Relaxed crystal structures

V7N6 (R-3), relaxed in r2SCAN:
{"group": "R-3", "cell": {"a": 7.61, "c": 7.019}, "sites": [["V", "3b", 0, 0, 0.5], ["V", "18f", 0.0481, 0.2209, 0.1541], ["N", "18f", 0.4232, 0.1369, 0.0004]]}
